Relaxed surfaces of BaCa6Bi2SiO6 (Cmcm)

Miller indices refer to the conventional cell with roughly a = 6.9 Å, b = 27.7 Å, c = 6.9 Å. A slab's termination, or an adsorbate's site, needn't be the most stable one. Unless it was free, the lattice is the bulk crystal's, which may come from another functional.

A (010) slab (2 Ba, 4 Bi, 12 Ca, 12 O and 2 Si atoms), relaxed in r2SCAN:
32
Lattice="6.9319 0 0 0 6.9388 0 0 0 26.9385" pbc="T T F"
Ba 1.733 0 7.736
Ca 5.199 3.469 8.34
Bi 5.199 0 8.579
Bi 1.733 3.469 8.578
O 5.199 3.469 10.509
Ca 3.513 1.782 10.922
Ca 6.885 1.782 10.922
Ca 3.513 5.157 10.922
Ca 6.885 5.157 10.922
O 1.733 0 11.356
O 5.199 1.305 12.495
O 0.428 3.469 12.494
O 3.038 3.469 12.494
O 5.199 5.633 12.495
Ca 5.199 3.469 13.276
Si 5.199 0 13.469
Si 1.733 3.469 13.469
Ca 1.733 0 13.662
O 3.894 0 14.444
O 6.504 0 14.444
O 1.733 2.164 14.443
O 1.733 4.775 14.443
O 5.199 3.469 15.582
Ca 0.047 1.687 16.017
Ca 3.419 1.687 16.017
Ca 0.047 5.251 16.017
Ca 3.419 5.251 16.017
O 1.733 0 16.43
Bi 5.199 0 18.361
Bi 1.733 3.469 18.36
Ca 1.733 0 18.598
Ba 5.199 3.469 19.203

A (111) slab (6 Ba, 12 Bi, 36 Ca, 36 O and 6 Si atoms), relaxed in r2SCAN:
96
Lattice="9.8081 0 0 2.4545 14.0069 0 0 0 30.3414" pbc="T T F"
Ca 10.929 7.312 8.046
Ca 4.225 9.953 8.423
O 10.666 9.388 8.512
Ca 8.422 9.929 8.53
O 6.242 10.684 8.561
Ba 10.964 13.102 8.984
O 2.663 6.248 9.142
O 9.631 6.145 9.299
Ca 6.233 12.758 9.426
O 4.575 8.121 9.511
O 7.76 8.097 9.508
Bi 3.743 2.016 9.614
Bi 8.596 2.305 9.587
Ca 1.304 4.429 9.889
Ca 6.092 4.314 10.011
Si 3.651 6.971 10.216
Si 8.602 6.935 10.279
Ca 6.199 9.246 10.715
Ca 10.999 9.428 10.832
O 4.546 5.826 10.973
O 7.611 5.851 10.992
Bi 3.635 11.675 11.027
Bi 8.665 11.811 11.211
O 9.461 7.719 11.448
O 2.757 7.753 11.358
Ba 1.198 1.112 11.836
Ca 6.163 1.414 11.861
O 6.127 3.653 12.278
Ca 3.758 4.011 12.31
Ca 8.502 4.077 12.274
O 1.258 4.448 12.363
Ca 6.095 6.313 12.654
Ca 1.252 6.712 12.753
O 6.118 8.599 13.008
Ca 3.588 9.044 13.125
Ca 8.685 9.001 13.194
O 11.04 9.504 13.25
Ca 11.024 11.705 13.693
Ba 6.124 12.08 13.704
O 4.595 5.332 14.102
O 7.669 5.375 14.069
Bi 8.57 1.329 14.419
Bi 3.688 1.458 14.443
O 9.563 7.225 14.448
O 2.79 7.28 14.395
Ca 6.157 3.676 14.652
Ca 1.188 3.63 14.84
Si 3.669 6.145 15.166
Si 8.583 6.145 15.175
Ca 11.064 8.66 15.502
Ca 6.095 8.614 15.689
O 9.462 5.01 15.947
O 2.69 5.065 15.893
Bi 8.565 10.832 15.899
Bi 3.683 10.961 15.922
O 7.658 6.958 16.24
O 4.584 6.915 16.272
Ba 6.129 0.21 16.637
Ca 1.228 0.584 16.648
O 1.213 2.786 17.091
Ca 3.568 3.288 17.148
Ca 8.665 3.246 17.216
O 6.135 3.691 17.334
Ca 1.193 5.578 17.588
Ca 6.158 5.977 17.687
O 10.995 7.842 17.978
Ca 8.495 8.279 18.031
Ca 3.751 8.213 18.068
O 6.126 8.637 18.063
Ca 6.09 10.876 18.48
Ba 11.054 11.178 18.506
O 2.792 4.571 18.894
O 9.496 4.537 18.984
Bi 3.587 0.479 19.131
Bi 8.618 0.615 19.314
O 4.642 6.439 19.349
O 7.707 6.464 19.368
Ca 1.253 2.862 19.509
Ca 6.054 3.044 19.627
Si 8.602 5.319 20.126
Si 3.651 5.355 20.062
Ca 6.16 7.976 20.33
Ca 10.948 7.861 20.453
Bi 8.51 10.274 20.727
O 4.493 4.193 20.834
O 7.678 4.169 20.83
Bi 3.656 9.985 20.754
Ca 8.474 13.539 20.916
O 2.622 6.145 21.043
O 9.589 6.042 21.2
Ba 3.743 13.195 21.357
O 6.011 1.606 21.781
Ca 3.831 2.361 21.811
O 1.587 2.902 21.83
Ca 8.028 2.337 21.919
Ca 1.323 4.978 22.295

A (001) slab (4 Ba, 8 Bi, 24 Ca, 24 O and 4 Si atoms), relaxed in r2SCAN with the first 26 atoms held:
64
Lattice="6.9388 0 0 -3.4694 13.7906 0 0 0 29.6638" pbc="T T F"
Ca 3.469 1.63 13.16
Bi 0 2.134 13.16
O 3.469 3.885 13.16
O -1.311 5.929 13.16
O 1.311 5.929 13.16
Ca 3.469 6.734 13.16
Si 0 6.895 13.16
O 3.469 9.028 13.16
Bi 0 11.793 13.16
Ba 3.469 12.465 13.16
O 0 7.868 14.467
Ca 1.803 4.343 14.832
Ca 5.136 4.343 14.832
Ca -1.667 9.448 14.954
Ca 1.667 9.448 14.954
O 3.469 5.922 15.318
Ba 0 1.326 16.626
Bi 3.469 1.998 16.626
O 0 4.763 16.626
Si 3.469 6.896 16.626
Ca 0 7.057 16.626
O 2.158 7.862 16.626
O 4.78 7.862 16.626
O 0 9.906 16.626
Bi 3.469 11.657 16.626
Ca 0 12.161 16.626
Ca -1.64 9.527 8.144
Ca 1.664 9.526 8.242
Ca 1.952 4.408 8.279
O 3.131 6.167 8.252
Bi 3.402 1.916 9.638
Si 3.42 6.951 9.617
O 4.801 7.867 9.587
O -0.032 10.022 9.576
Bi 3.468 11.715 9.582
Ba -0.085 1.399 9.703
Ca 0.028 6.944 9.752
O 2.154 7.999 9.835
O 0.374 4.769 9.863
Ca -0.053 12.313 10.014
O 3.514 5.945 10.91
Ca -1.737 9.403 11.414
Ca 5.125 4.339 11.454
Ca 1.673 9.463 11.514
Ca 1.837 4.309 11.576
O -0.031 7.875 11.838
O 3.529 6.009 18.01
Ca 5.228 4.349 18.168
Ca -1.633 9.493 18.269
Ca 1.621 9.35 18.392
O -0.157 7.855 18.92
Ca 1.971 4.577 19.106
O -0.183 5.214 19.489
O 3.513 9.36 19.604
Ca 3.676 1.624 19.89
Bi 0.038 12.096 19.929
O 3.949 3.849 20.074
Si 0.053 6.733 20.107
Bi 0.225 1.699 20.212
Ca 3.729 7.278 20.261
Ba 3.5 11.831 20.391
O 1.624 6.681 20.515
O -1.153 6.75 21.213
Ca 5.66 4.395 21.303

A (001) slab (4 Ba, 8 Bi, 24 Ca, 24 O and 4 Si atoms), relaxed in r2SCAN with the first 26 atoms held:
64
Lattice="6.9388 0 0 -3.4694 13.7906 0 0 0 29.5421" pbc="T T F"
Ca 3.469 1.63 13.038
Bi 0 2.134 13.038
O 3.469 3.885 13.038
O -1.311 5.929 13.038
O 1.311 5.929 13.038
Ca 3.469 6.734 13.038
Si 0 6.895 13.038
O 3.469 9.028 13.038
Bi 0 11.793 13.038
Ba 3.469 12.465 13.038
O 0 7.868 14.345
Ca 1.803 4.343 14.71
Ca 5.136 4.343 14.71
Ca -1.667 9.448 14.832
Ca 1.667 9.448 14.832
O 3.469 5.922 15.197
Ba 0 1.326 16.504
Bi 3.469 1.998 16.504
O 0 4.763 16.504
Si 3.469 6.896 16.504
Ca 0 7.057 16.504
O 2.158 7.862 16.504
O 4.78 7.862 16.504
O 0 9.906 16.504
Bi 3.469 11.657 16.504
Ca 0 12.161 16.504
O 3.469 7.536 7.876
Ca -1.833 9.24 8.169
Ca 1.833 9.24 8.169
O 0 9.845 9.183
Ba 0 1.828 9.343
Bi 3.469 11.647 9.379
Si 3.469 7.084 9.462
Bi 3.469 1.643 9.74
Ca 0 12.228 9.747
Ca 0 6.757 9.883
O 2.078 7.834 9.948
O 4.861 7.834 9.948
O 0 4.606 10.102
O 3.469 5.665 10.25
Ca 1.864 4.242 11.277
Ca 5.075 4.242 11.277
Ca -1.708 9.464 11.422
Ca 1.708 9.464 11.422
O 0 7.943 11.795
O 3.469 5.848 17.748
Ca 1.761 4.326 18.12
Ca 5.178 4.326 18.12
Ca -1.606 9.549 18.265
Ca 1.606 9.549 18.265
O 0 8.125 19.292
O 3.469 9.184 19.44
O -1.391 5.957 19.594
O 1.391 5.957 19.594
Ca 3.469 7.034 19.66
Ca 3.469 1.563 19.795
Bi 0 12.148 19.802
Si 0 6.706 20.08
Bi 0 2.144 20.163
Ba 3.469 11.963 20.199
O 3.469 3.946 20.359
Ca 1.636 4.551 21.373
Ca 5.302 4.551 21.373
O 0 6.255 21.666

A (110) slab (4 Ba, 8 Bi, 24 Ca, 24 O and 4 Si atoms), relaxed in r2SCAN with the first 26 atoms held:
64
Lattice="6.9319 0 0 0 14.2204 0 0 0 29.6039" pbc="T T F"
Ca 5.199 0.734 12.183
Bi 1.733 1.091 12.273
Ca 0.061 8.756 12.342
Ca 3.405 8.756 12.342
O 1.733 7.098 12.432
O 5.199 2.921 12.733
O 0.426 4.897 13.23
O 3.04 4.897 13.23
Ca 5.199 5.684 13.428
Si 1.733 5.841 13.468
O 5.199 7.908 13.988
Ca 3.527 2.958 14.461
Ca 6.871 2.958 14.461
Bi 1.733 10.458 14.629
Ba 5.199 11.241 14.826
O 1.733 6.458 14.975
O 5.199 4.376 15.325
Ba 1.733 13.813 15.473
Bi 5.199 0.377 15.67
Ca 0.061 7.876 15.838
Ca 3.405 7.876 15.838
O 1.733 2.926 16.312
Si 5.199 4.994 16.832
Ca 1.733 5.15 16.871
O 3.892 5.938 17.069
O 6.506 5.938 17.069
Bi 1.733 11.781 7.737
Ba 5.199 12.831 7.907
O 5.199 7.761 8.535
Ba 1.733 1.917 8.69
Bi 5.199 1.769 9.007
Ca 3.472 9.346 9.151
Ca 6.926 9.346 9.151
Si 5.199 6.922 9.947
O 1.733 4.305 10.043
Ca 1.733 6.493 10.286
O 5.199 5.349 10.415
O 3.796 7.498 10.592
O 6.602 7.498 10.592
O 1.733 9.499 10.711
Ca 3.6 3.761 11.123
Ca 6.798 3.761 11.123
Ca 1.733 11.777 11.066
Bi 5.199 11.344 11.208
O 1.733 7.933 17.665
Ca 3.485 2.119 17.793
Ca 6.913 2.119 17.793
O 5.199 3.667 17.769
Ca 1.733 10.174 17.899
Bi 5.199 9.867 18.134
Ca 5.199 13.302 18.805
Ca 0.022 7.064 19.159
Ca 3.444 7.064 19.159
Bi 1.733 13.676 19.195
O 0.38 3.352 19.587
O 3.086 3.352 19.587
O 5.199 1.223 19.751
Ca 5.199 4.159 19.975
O 1.733 5.576 19.989
O 5.199 6.231 19.997
Si 1.733 3.97 20.294
Ca 0.079 1.554 21.026
Ca 3.387 1.554 21.026
O 1.733 3.101 21.693

A (041) slab (6 Ba, 12 Bi, 36 Ca, 36 O and 6 Si atoms), relaxed in r2SCAN:
96
Lattice="6.9388 0 0 -3.4694 19.5547 0 0 0 31.245" pbc="T T F"
Bi 3.469 6.854 8.482
Ca 0 7.252 8.541
O 3.469 2.833 8.713
Ca 1.736 4.007 8.971
Ca 5.203 4.007 8.971
O 3.469 19.006 9.017
O 0 2.416 9.092
Si 0 0.918 9.743
O 0 5.521 9.853
Ca 3.469 1.274 10.101
Ba 3.469 9.854 10.102
Bi 0 15.131 10.289
Ca -1.745 18.006 10.267
Ca 1.745 18.006 10.267
O 1.331 0.838 10.698
O 5.608 0.838 10.698
Ba 3.469 14.413 10.847
Bi 0 9.373 10.872
O 2.142 4.115 11.378
O 4.796 4.115 11.378
Ca 1.689 6.392 11.398
Ca 5.249 6.392 11.398
O 0 18.687 11.597
Ca 0 3.444 11.828
Si 3.469 3.596 12.17
O 3.469 1.978 12.265
Ca 1.792 0.56 12.857
Ca 5.147 0.56 12.857
O 0 5.544 12.875
O 3.469 7.515 12.895
Ca 0 12.21 12.922
Bi 3.469 17.347 12.903
Ca 0 16.904 13.113
Bi 3.469 11.865 13.191
O 0 2.082 13.736
O 3.469 4.067 13.729
Ca 1.678 9.108 13.693
Ca 5.261 9.108 13.693
Si 0 6.024 14.432
O 0 7.656 14.432
O 0 10.652 14.547
Ca 3.469 6.098 14.68
Ca 1.818 3.192 15.186
Ca 5.121 3.192 15.186
O 1.306 5.473 15.242
O 5.633 5.473 15.242
Ba 3.469 14.837 15.195
Bi 0 14.461 15.585
Bi 3.469 0.179 15.66
O 2.163 9.167 16.003
O 4.776 9.167 16.003
Ca -1.652 11.448 16.059
Ca 1.652 11.448 16.059
Ba 3.469 19.358 16.05
Ca 0 8.542 16.565
O 3.469 3.988 16.698
O 3.469 6.985 16.813
Si 3.469 8.616 16.813
O 0 10.574 17.516
O 3.469 12.559 17.509
Ca 1.791 5.532 17.552
Ca 5.147 5.532 17.552
Bi 0 2.775 18.054
Ca 0 17.291 18.132
Ca 3.469 2.431 18.323
Bi 3.469 16.847 18.342
O 0 7.125 18.35
O 3.469 9.096 18.37
Ca -1.678 14.08 18.388
Ca 1.678 14.08 18.388
O 0 12.662 18.98
Si 0 11.045 19.075
Ca 3.469 11.196 19.417
O 0 15.508 19.648
Ca 1.78 8.249 19.847
Ca 5.159 8.249 19.847
O -1.327 10.525 19.867
O 1.327 10.525 19.867
Ba 0 0.227 20.398
Bi 3.469 5.267 20.373
O -2.139 13.802 20.547
O 2.139 13.802 20.547
Ca -1.745 16.189 20.978
Ca 1.745 16.189 20.978
Bi 0 19.063 20.956
Ba 0 4.786 21.143
Ca 0 13.367 21.144
O 3.469 9.119 21.392
Si 3.469 13.722 21.502
O 3.469 12.224 22.153
O 3.469 15.189 22.228
Ca -1.734 10.633 22.274
Ca 1.734 10.633 22.274
O 0 11.807 22.532
Ca 3.469 7.388 22.704
Bi 0 7.786 22.763

A (110) slab (4 Ba, 8 Bi, 24 Ca, 24 O and 4 Si atoms), relaxed in r2SCAN with the first 24 atoms held:
64
Lattice="6.9319 0 0 0 14.2204 0 0 0 29.2583" pbc="T T F"
Ca 5.199 2.427 12.351
Bi 1.733 2.784 12.441
Ca 0.061 10.449 12.51
Ca 3.405 10.449 12.51
O 1.733 8.791 12.6
O 5.199 4.614 12.901
O 0.426 6.59 13.398
O 3.04 6.59 13.398
Ca 5.199 7.377 13.596
Si 1.733 7.534 13.635
O 5.199 9.601 14.156
Ca 3.527 4.651 14.629
Ca 6.871 4.651 14.629
Bi 1.733 12.151 14.797
Ba 5.199 12.934 14.994
O 1.733 8.151 15.143
O 5.199 6.069 15.493
Ba 1.733 1.286 15.641
Bi 5.199 2.069 15.838
Ca 0.061 9.569 16.006
Ca 3.405 9.569 16.006
O 1.733 4.619 16.48
Si 5.199 6.687 17
Ca 1.733 6.843 17.039
Ba 5.12 0.449 8.154
Bi 1.661 13.926 8.152
Ca 3.485 6.601 8.261
O 1.831 9.681 8.536
O 4.97 8.033 8.726
Bi 5.114 3.808 8.945
Ba 1.654 3.147 8.966
Ca 0.301 11.011 9.188
Ca 3.307 10.989 9.274
O 2.014 6.176 9.949
Ca 1.698 8.428 10.31
Si 5.173 8.411 10.273
O 6.496 9.325 10.563
O 3.88 9.297 10.726
O 1.739 11.328 11.052
O 5.255 7.085 11.241
Ca 6.915 5.518 11.308
Bi 5.22 13.141 11.305
Ca 3.587 5.442 11.437
Ca 1.734 13.505 11.463
O 3.874 7.616 17.22
O 6.514 7.641 17.197
O 1.743 9.697 17.793
Ca 0.041 3.82 17.971
O 5.258 5.412 18.034
Ca 1.749 11.929 18.055
Bi 5.206 11.508 18.227
Ca 3.683 3.628 18.446
Ca 5.305 0.618 18.783
Bi 1.851 0.899 19.162
Ca 3.478 8.761 19.217
Ca 6.908 8.802 19.201
O 5.523 2.748 19.52
O 1.681 7.195 19.508
O 0.497 4.858 20.206
O 3.157 5.034 20.179
O 5.208 7.915 20.164
Ca 5.274 5.836 20.298
Si 1.792 5.849 20.424
Ca 0.181 2.745 20.931

A (110) slab (4 Ba, 8 Bi, 24 Ca, 24 O and 4 Si atoms), relaxed in r2SCAN with the first 24 atoms held:
64
Lattice="6.9319 0 0 0 14.2204 0 0 0 29.2583" pbc="T T F"
Ca 5.199 2.427 12.351
Bi 1.733 2.784 12.441
Ca 0.061 10.449 12.51
Ca 3.405 10.449 12.51
O 1.733 8.791 12.6
O 5.199 4.614 12.901
O 0.426 6.59 13.398
O 3.04 6.59 13.398
Ca 5.199 7.377 13.596
Si 1.733 7.534 13.635
O 5.199 9.601 14.156
Ca 3.527 4.651 14.629
Ca 6.871 4.651 14.629
Bi 1.733 12.151 14.797
Ba 5.199 12.934 14.994
O 1.733 8.151 15.143
O 5.199 6.069 15.493
Ba 1.733 1.286 15.641
Bi 5.199 2.069 15.838
Ca 0.061 9.569 16.006
Ca 3.405 9.569 16.006
O 1.733 4.619 16.48
Si 5.199 6.687 17
Ca 1.733 6.843 17.039
Bi 1.816 13.696 7.993
Ca 3.017 7.33 8.134
Ba 5.261 0.346 8.173
O 1.958 9.298 8.468
O 4.909 8.274 8.663
Ba 1.766 3.05 8.925
Bi 5.202 3.698 8.993
Ca 0.402 10.855 9.073
Ca 3.421 10.76 9.231
O 1.972 6.245 9.958
Si 5.176 8.401 10.248
Ca 1.614 8.39 10.475
O 6.47 9.355 10.549
O 3.854 9.163 10.824
O 1.772 11.186 10.913
O 5.354 7.037 11.129
Ca 0.026 5.45 11.296
Ca 3.627 5.473 11.34
Bi 5.23 13.05 11.305
Ca 1.767 13.392 11.32
O 3.874 7.617 17.217
O 6.514 7.64 17.196
O 1.741 9.697 17.787
Ca 0.04 3.825 17.973
O 5.255 5.412 18.033
Ca 1.747 11.927 18.053
Bi 5.201 11.509 18.23
Ca 3.68 3.632 18.449
Ca 5.302 0.62 18.785
Bi 1.847 0.897 19.157
Ca 3.476 8.758 19.217
Ca 6.909 8.799 19.2
O 5.519 2.747 19.521
O 1.681 7.193 19.502
O 0.498 4.856 20.19
O 3.156 5.036 20.178
O 5.208 7.915 20.16
Ca 5.274 5.836 20.299
Si 1.79 5.852 20.43
Ca 0.181 2.75 20.929

A (150) slab (6 Ba, 12 Bi, 36 Ca, 36 O and 6 Si atoms), relaxed in r2SCAN with the first 46 atoms held:
96
Lattice="6.9319 0 0 0 22.1608 0 0 0 30.5207" pbc="T T F"
O 1.733 0.298 12.219
Ca 5.199 9.161 12.218
Bi 1.733 9.391 12.506
O 1.733 13.827 12.512
O 5.199 15.579 12.608
Ca 0.061 20.869 12.898
Ca 3.405 20.869 12.898
Ca 3.527 12.155 13.304
Ca 6.871 12.155 13.304
O 1.733 17.445 13.595
Bi 5.199 1.473 13.696
O 5.199 19.197 13.691
Ca 1.733 1.702 13.985
O 5.199 10.565 13.983
Ba 1.733 6.257 14.139
O 5.199 13.526 14.24
Si 5.199 15.154 14.181
Ca 1.733 15.254 14.307
Bi 5.199 6.76 14.772
O 3.892 15.76 14.943
O 6.506 15.76 14.943
Ca 0.061 18.047 15.142
Ca 3.405 18.047 15.142
Ca 3.527 9.545 15.379
Ca 6.871 9.545 15.379
O 0.426 11.833 15.578
O 3.04 11.833 15.578
Bi 1.733 20.833 15.749
Ca 5.199 12.338 16.214
Si 1.733 12.438 16.34
O 1.733 14.066 16.281
Ba 5.199 21.336 16.381
Ca 5.199 3.73 16.536
O 1.733 17.027 16.537
Bi 1.733 3.959 16.824
O 1.733 8.396 16.83
O 5.199 10.147 16.926
Ca 0.061 15.438 17.216
Ca 3.405 15.438 17.216
Ca 3.527 6.723 17.623
Ca 6.871 6.723 17.623
O 1.733 12.014 17.913
O 5.199 13.765 18.009
Bi 5.199 18.202 18.015
O 5.199 5.133 18.301
Ca 1.733 18.431 18.303
Ca 5.199 14.469 8.206
Bi 1.733 14.832 8.193
O 1.733 18.87 8.745
Ca 3.491 17.719 8.929
Ca 6.907 17.719 8.929
O 5.199 19.487 9.107
O 5.199 0.366 9.35
O 5.199 16.122 9.631
Ba 1.733 11.608 9.665
Si 5.199 20.956 9.848
Ca 1.733 20.49 10.025
Bi 5.199 12.118 10.401
O 3.829 20.984 10.765
O 6.569 20.984 10.765
Ca 3.48 1.171 10.856
Ca 6.918 1.171 10.856
Ca 3.478 15.017 11.081
Ca 6.92 15.017 11.081
Bi 1.733 3.919 11.299
O 0.401 17.332 11.273
O 3.065 17.332 11.273
Ca 5.199 17.804 11.878
Ba 5.199 4.588 12.035
Si 1.733 17.901 12.029
O 1.733 19.52 12.072
O 5.199 8.072 18.448
Ba 1.733 0.843 18.486
Si 5.199 9.691 18.492
Ca 1.733 9.789 18.642
Bi 5.199 1.512 19.222
O 3.867 10.261 19.248
O 6.531 10.261 19.248
Ca 0.012 12.575 19.44
Ca 3.454 12.575 19.44
Ca 0.014 4.26 19.665
Ca 3.452 4.26 19.665
O 0.363 6.608 19.756
O 3.103 6.608 19.756
Bi 1.733 15.475 20.119
Ca 5.199 7.102 20.495
Si 1.733 6.637 20.673
O 1.733 11.47 20.89
Ba 5.199 15.985 20.856
O 1.733 5.066 21.171
O 1.733 8.106 21.414
Ca 0.025 9.873 21.592
Ca 3.441 9.873 21.592
O 5.199 8.723 21.775
Bi 5.199 12.761 22.327
Ca 1.733 13.123 22.315

A (221) slab (8 Ba, 16 Bi, 48 Ca, 48 O and 8 Si atoms), relaxed in r2SCAN:
128
Lattice="14.2204 0 0 -1.6929 15.4106 0 0 0 27.9628" pbc="T T F"
Ba 13.125 7.507 8.338
Bi 11.563 15.183 8.391
Ca 10.233 1.297 8.477
O 8.085 2.341 8.687
Ca 9.537 10.081 8.691
Ca 6.804 12.452 8.698
O 7.359 14.742 8.692
O 5.812 3.875 8.811
O 4.755 11.986 8.771
O 6.572 7.382 8.988
Si 7.339 3.645 9.122
Bi 2.137 7.726 9.073
Ca 3.495 13.68 9.057
Ca 4.887 6.037 9.18
Bi 11.872 4.458 9.444
Ca 0.37 15.313 9.468
O 4.296 0.34 9.597
O 9.619 11.957 9.578
O 7.602 9.841 9.672
Ca 7.789 0.493 10.124
O 8.053 4.649 10.099
Si 6.823 8.467 10.148
Ca 11.817 12.407 10.106
Ca 8.975 14.091 10.099
Ca 4.584 2.413 10.167
Ca 3.948 10.474 10.156
Ca 9.51 6.47 10.282
Ba 0.95 4.791 10.513
Bi 1.025 12.46 10.668
O 7.16 12.733 10.902
O 9.832 1.094 10.984
O 5.453 8.87 10.963
Bi 11.491 9.055 11.021
O 4.865 14.171 10.953
O 7.788 7.7 11.249
Ba 12.777 1.466 11.364
O 4.713 5.428 11.444
Ca 8.609 11.089 11.523
O 6.263 1.738 11.566
Ca 9.606 3.418 11.592
Si 5.82 13.096 11.753
Ca 3.758 7.525 11.935
Ca 0.826 9.395 11.914
Ca 3.027 15.137 11.902
Ca 6.897 5.613 11.952
O 4.94 11.761 12.025
Bi 2.021 1.841 12.096
O 9.592 5.752 12.436
O 2.967 9.62 12.538
O 7.631 3.647 12.88
Ca 11.793 5.881 12.895
Bi 10.466 13.606 12.944
Si 6.709 2.315 13.05
Ca 5.679 9.882 13.093
O 6.364 13.782 13.132
Ca 9.594 0.231 13.172
Ca 8.831 7.925 13.177
Ca 3.012 11.825 13.255
Ca 3.786 4.351 13.365
Bi 1.022 6.31 13.614
Ba -0.421 14.014 13.551
O 7.918 10.117 13.727
O 7.597 1.237 13.891
O 5.348 2.664 13.887
O 7.179 6.51 14.076
O 4.93 7.937 14.072
O 2.917 14.468 14.236
Bi 11.505 2.864 14.349
Ba 11.255 10.571 14.412
Ca 8.741 4.823 14.597
Ca 7.822 12.76 14.708
Ca 3.697 1.25 14.786
Ca 2.933 8.944 14.791
O 4.471 10.803 14.831
Si 5.819 6.859 14.913
Ca 5.156 14.703 14.869
Bi 0.369 10.979 15.019
Ca 0.734 3.293 15.067
O 4.897 5.527 15.083
O 7.868 14.965 15.425
O 2.935 3.422 15.527
Bi 10.506 7.334 15.867
O 5.894 12.824 15.938
Ca 8.769 1.65 16.027
Ca 5.63 3.561 16.01
Ca 10.009 15.19 16.048
Ca 7.807 9.448 16.061
Si 5.015 11.489 16.21
Ca 2.922 5.757 16.371
O 6.265 7.436 16.396
Ca 2.225 13.496 16.44
O 7.815 3.746 16.519
Ba -0.25 7.709 16.599
O 4.739 1.475 16.713
Bi 1.037 0.119 16.942
O 7.074 0.304 17
O 2.696 8.08 16.979
O 5.97 10.414 17.01
O 3.675 11.852 17.061
Bi 9.81 12.125 17.295
Ba 11.577 4.383 17.449
Ca 3.018 2.704 17.681
Si 5.705 0.708 17.815
Ca 7.944 6.762 17.796
Ca 4.739 8.682 17.838
Ca 6.887 14.111 17.806
O 4.474 4.525 17.864
Ca 1.86 10.494 17.864
Ca -0.982 12.178 17.857
O 3.233 14.744 18.291
O 8.232 8.834 18.365
O 1.216 12.628 18.385
Bi 0.656 4.716 18.519
Ca 10.465 9.272 18.495
Ca 7.641 3.137 18.783
Si 5.188 5.53 18.841
Bi 10.39 1.449 18.889
Ca 7.339 10.905 18.906
O 5.956 1.792 18.975
O 6.715 5.299 19.152
O 6.08 12.599 19.191
O 4.443 6.834 19.276
O 3.476 9.843 19.271
Ca 4.031 12.133 19.265
Ca 1.297 14.504 19.272
Ca 2.294 7.878 19.485
Ba 13.623 1.668 19.625
Bi -0.728 9.402 19.572

A (100) slab (6 Ba, 12 Bi, 36 Ca, 36 O and 6 Si atoms), relaxed in r2SCAN:
96
Lattice="6.9319 0 0 0 27.5813 0 0 0 26.0726" pbc="T T F"
O 5.199 7.655 7.828
O 1.733 19.926 7.828
Ca 3.509 9.273 8.064
Ca 6.888 9.273 8.064
Ca 0.043 18.309 8.064
Ca 3.423 18.309 8.064
O 1.733 10.021 9.281
O 5.199 17.56 9.281
Si 5.199 7.183 9.411
Bi 5.199 11.817 9.4
Bi 1.733 15.765 9.4
Si 1.733 20.398 9.411
Ba 1.733 1.723 9.466
Ba 5.199 25.858 9.466
Ca 1.733 12.227 9.616
Ca 5.199 15.354 9.616
Bi 5.199 1.847 9.77
Ca 1.733 6.811 9.829
Ca 5.199 20.77 9.829
Bi 1.733 25.734 9.77
O 3.804 7.943 9.877
O 6.594 7.943 9.877
O 0.338 19.638 9.877
O 3.128 19.638 9.877
O 1.733 4.726 10.183
O 5.199 5.789 10.234
O 1.733 21.792 10.234
O 5.199 22.856 10.183
Ca 3.581 4.331 11.313
Ca 6.817 4.331 11.313
Ca 0.04 9.511 11.337
Ca 3.426 9.511 11.337
Ca 3.506 18.07 11.337
Ca 6.892 18.07 11.337
Ca 0.115 23.25 11.313
Ca 3.351 23.25 11.313
O 1.733 8.045 11.76
O 5.199 19.536 11.76
Ca 5.199 1.521 13.036
Bi 1.733 1.93 13.036
O 5.199 4.218 13.036
O 0.403 6.097 13.036
O 3.063 6.097 13.036
Ca 5.199 6.653 13.036
Si 1.733 7.02 13.036
O 5.199 9.191 13.036
Bi 1.733 11.758 13.036
Ba 5.199 12.417 13.036
Ba 1.733 15.164 13.036
Bi 5.199 15.823 13.036
O 1.733 18.39 13.036
Si 5.199 20.561 13.036
Ca 1.733 20.929 13.036
O 3.869 21.484 13.036
O 6.529 21.484 13.036
O 1.733 23.363 13.036
Bi 5.199 25.651 13.036
Ca 1.733 26.06 13.036
O 1.733 8.045 14.312
O 5.199 19.536 14.312
Ca 0.04 9.511 14.736
Ca 3.426 9.511 14.736
Ca 3.506 18.07 14.736
Ca 6.892 18.07 14.736
Ca 3.581 4.331 14.76
Ca 6.817 4.331 14.76
Ca 0.115 23.25 14.76
Ca 3.351 23.25 14.76
O 5.199 5.789 15.838
O 1.733 21.792 15.838
O 1.733 4.726 15.89
O 5.199 22.856 15.89
Ca 1.733 6.811 16.244
O 3.804 7.943 16.196
O 6.594 7.943 16.196
O 0.338 19.638 16.196
O 3.128 19.638 16.196
Ca 5.199 20.77 16.244
Bi 5.199 1.847 16.302
Bi 1.733 25.734 16.302
Ca 1.733 12.227 16.457
Ca 5.199 15.354 16.457
Ba 1.733 1.723 16.606
Ba 5.199 25.858 16.606
Si 5.199 7.183 16.662
Bi 5.199 11.817 16.673
Bi 1.733 15.765 16.673
Si 1.733 20.398 16.662
O 1.733 10.021 16.792
O 5.199 17.56 16.792
Ca 3.509 9.273 18.008
Ca 6.888 9.273 18.008
Ca 0.043 18.309 18.008
Ca 3.423 18.309 18.008
O 5.199 7.655 18.244
O 1.733 19.926 18.244
